Relaxed crystal structures

Li2MnBr4 (Cmmm), relaxed in r2SCAN:
{"group": "Cmmm", "cell": {"a": 7.793, "b": 11.04, "c": 3.872}, "sites": [["Li", "4e", 0.25, 0.25, 0], ["Mn", "2c", 0.5, 0, 0.5], ["Br", "4g", 0.26, 0, 0], ["Br", "4j", 0, 0.2568, 0.5]]}

Rb2MnBr4 (I4/mmm), relaxed in r2SCAN:
{"group": "I4/mmm", "cell": {"a": 5.346, "c": 16.994}, "sites": [["Rb", "4e", 0, 0, 0.3597], ["Mn", "2a", 0, 0, 0], ["Br", "4c", 0, 0.5, 0], ["Br", "4e", 0, 0, 0.1578]]}

Li2MnCl4 (Imma), relaxed in r2SCAN:
{"group": "Imma", "cell": {"a": 7.357, "b": 7.472, "c": 10.426}, "sites": [["Li", "4e", 0, 0.25, 0.1393], ["Mn", "4b", 0, 0, 0.5], ["Li", "4d", 0.25, 0.25, 0.75], ["Cl", "8h", 0, 0.515, 0.2613], ["Cl", "8i", 0.2613, 0.25, 0.9984]]}

LiMnNbTe4 (I-4), relaxed in r2SCAN:
{"group": "I-4", "cell": {"a": 6.423, "c": 11.878}, "sites": [["Mn", "2a", 0, 0, 0], ["Li", "2b", 0, 0, 0.5], ["Nb", "2c", 0, 0.5, 0.25], ["Te", "8g", 0.2396, 0.2501, 0.1326]]}

MnAl2Te4 (I-4), relaxed in r2SCAN:
{"group": "I-4", "cell": {"a": 6.165, "c": 11.855}, "sites": [["Mn", "2a", 0, 0, 0], ["Al", "2b", 0, 0, 0.5], ["Al", "2c", 0, 0.5, 0.25], ["Te", "8g", 0.2651, 0.2507, 0.1331]]}

MnIr2Al4 (Immm), relaxed in r2SCAN:
{"group": "Immm", "cell": {"a": 5.693, "b": 5.928, "c": 6.142}, "sites": [["Mn", "2a", 0, 0, 0], ["Ir", "2b", 0, 0.5, 0.5], ["Ir", "2c", 0.5, 0.5, 0], ["Al", "8k", 0.25, 0.25, 0.25]]}

MnIr2Ga4 (I41/a), relaxed in r2SCAN:
{"group": "I4_1/a", "origin": 1, "cell": {"a": 5.422, "c": 15.751}, "sites": [["Mn", "4a", 0, 0, 0], ["Ir", "8e", 0, 0, 0.3106], ["Ga", "16f", 0.2349, 0.3905, 0.0688]]}

MnRu2Ga2Ge2 (I41), relaxed in r2SCAN:
{"group": "I4_1", "cell": {"a": 5.615, "c": 14.836}, "sites": [["Mn", "4a", 0, 0, 0], ["Ru", "4a", 0, 0, 0.3241], ["Ru", "4a", 0, 0, 0.6825], ["Ga", "8b", 0.2304, 0.3709, 0.0651], ["Ge", "8b", 0.3625, 0.7507, 0.9471]]}

MnIr2Al4 (I41/amd), relaxed in r2SCAN:
{"group": "I4_1/amd", "origin": 1, "cell": {"a": 5.957, "c": 11.762}, "sites": [["Mn", "4a", 0, 0, 0], ["Ir", "8e", 0, 0, 0.237], ["Al", "16f", 0.2781, 0.25, 0.125]]}

MnIr2Ga4 (R-3m), relaxed in r2SCAN:
{"group": "R-3m", "cell": {"a": 4.248, "c": 20.349}, "sites": [["Mn", "3a", 0, 0, 0], ["Ir", "6c", 0, 0, 0.2569], ["Ga", "6c", 0, 0, 0.1324], ["Ga", "6c", 0, 0, 0.3881]]}
